Relaxed structures: F-43m AlSb(110) on I-42d AgAlTe2(110)

2 cells of AlSb(110) on 1 of AgAlTe2(110), with [1-1-2] along [1-11]; the film is strained by +2.8% and −2.4% in the plane and +0.5% along its normal. The learned potential PET-MAD placed the film on the substrate, for up to three pairs of terminations. DFT then relaxed up to 6 Å on each side of the interface, with the rest of the substrate held and the rest of the film rigid, and the same atoms of each slab alone.

The interface (9 Ag, 31 Al, 22 Sb and 18 Te atoms), relaxed in r2SCAN+rVV10:
80
Lattice="7.5008 0 0 -2.1458 7.1874 0 0 0 56" pbc="T T F"
Te 0.201 2.845 6.59
Te 2.62 6.291 7.237
Ag 7.16 0.499 7.858
Al 2.142 3.804 7.852
Ag -0.656 3.458 9.139
Te 3.977 2.705 9.328
Al 3.734 0.082 9.416
Te -0.849 6.293 9.563
Al 0 0 11.642
Ag 2.677 3.594 11.642
Te 2.865 6.362 11.551
Te 0.079 2.622 11.733
Te -0.994 6.216 13.792
Ag 3.75 0 13.883
Al -1.073 3.594 13.883
Te 3.938 2.768 13.974
Te 0.187 2.768 16.032
Ag 0 0 16.123
Al 2.677 3.594 16.123
Te 2.756 6.216 16.214
Te 3.829 2.622 18.273
Al 3.75 0 18.364
Ag -1.073 3.594 18.364
Te -0.886 6.362 18.455
Te 2.855 6.345 20.493
Ag 2.665 3.571 20.608
Al 5.335 7.182 20.585
Te 0.049 2.62 20.744
Te -1.01 6.219 22.713
Ag 1.594 7.171 22.814
Al 6.364 3.607 22.872
Te 3.888 2.757 22.969
Te 0.182 2.733 25.032
Te 2.75 6.227 25.128
Ag -2.121 7.114 25.085
Al 2.742 3.628 25.177
Sb 3.969 2.557 27.271
Al -1.026 3.592 27.334
Sb -0.89 6.22 27.29
Al 1.608 7.04 27.362
Sb 0.229 2.551 29.444
Al 2.751 3.493 29.471
Sb 2.927 6.171 29.49
Al -2.04 7.051 29.49
Sb 3.976 2.569 31.65
Al -0.989 3.479 31.642
Sb -0.841 6.16 31.679
Al 1.68 7.071 31.661
Sb 0.227 2.571 33.84
Al 2.755 3.482 33.84
Sb 2.904 6.164 33.84
Al -2.068 7.076 33.84
Sb 3.977 2.571 36.031
Al -0.995 3.482 36.031
Sb -0.846 6.164 36.031
Al 1.682 7.076 36.031
Sb 0.227 2.571 38.222
Al 2.755 3.482 38.223
Sb 2.904 6.164 38.222
Al -2.068 7.076 38.223
Sb 3.977 2.571 40.413
Al -0.995 3.482 40.414
Sb -0.846 6.164 40.413
Al 1.682 7.076 40.414
Sb 0.227 2.571 42.605
Al 2.755 3.482 42.605
Sb 2.904 6.164 42.605
Al -2.068 7.076 42.605
Sb 3.956 2.587 44.815
Al -1.011 3.492 44.772
Sb -0.867 6.181 44.815
Al 1.667 7.086 44.772
Sb 0.237 2.558 46.944
Sb 2.915 6.152 46.944
Al 2.773 3.464 47.075
Al -2.051 7.058 47.075
Al 3.438 0.163 48.641
Al 6.116 3.756 48.641
Sb 3.801 2.687 49.416
Sb -1.022 6.281 49.416

The strained slab of F-43m AlSb(110) alone (22 Al and 22 Sb atoms), relaxed in r2SCAN+rVV10:
44
Lattice="7.5008 0 0 -2.1458 7.1874 0 0 0 35.84" pbc="T T F"
Sb 3.79 2.701 6.727
Sb -1.033 6.295 6.728
Al 3.439 0.17 7.491
Al 6.116 3.763 7.491
Al 2.765 3.466 9.078
Al -2.058 7.059 9.078
Sb 0.23 2.56 9.194
Sb 2.908 6.154 9.195
Sb 3.942 2.587 11.325
Sb -0.881 6.181 11.325
Al -1.019 3.49 11.369
Al 1.658 7.084 11.369
Sb 0.21 2.57 13.535
Al 2.739 3.482 13.536
Sb 2.888 6.164 13.535
Al -2.085 7.075 13.536
Sb 3.961 2.57 15.726
Al -1.012 3.482 15.727
Sb -0.863 6.164 15.726
Al 1.666 7.075 15.727
Sb 0.21 2.57 17.918
Al 2.739 3.482 17.918
Sb 2.888 6.164 17.918
Al -2.085 7.075 17.918
Sb 3.961 2.57 20.109
Al -1.012 3.482 20.109
Sb -0.863 6.164 20.109
Al 1.666 7.075 20.109
Sb 0.21 2.57 22.3
Al 2.739 3.482 22.3
Sb 2.888 6.164 22.3
Al -2.085 7.075 22.3
Sb 3.94 2.587 24.511
Al -1.027 3.492 24.467
Sb -0.883 6.18 24.511
Al 1.65 7.086 24.467
Sb 0.221 2.558 26.64
Sb 2.898 6.151 26.64
Al 2.756 3.464 26.77
Al -2.067 7.058 26.77
Al 3.422 0.162 28.336
Al 6.099 3.756 28.336
Sb 3.785 2.687 29.111
Sb -1.038 6.281 29.111
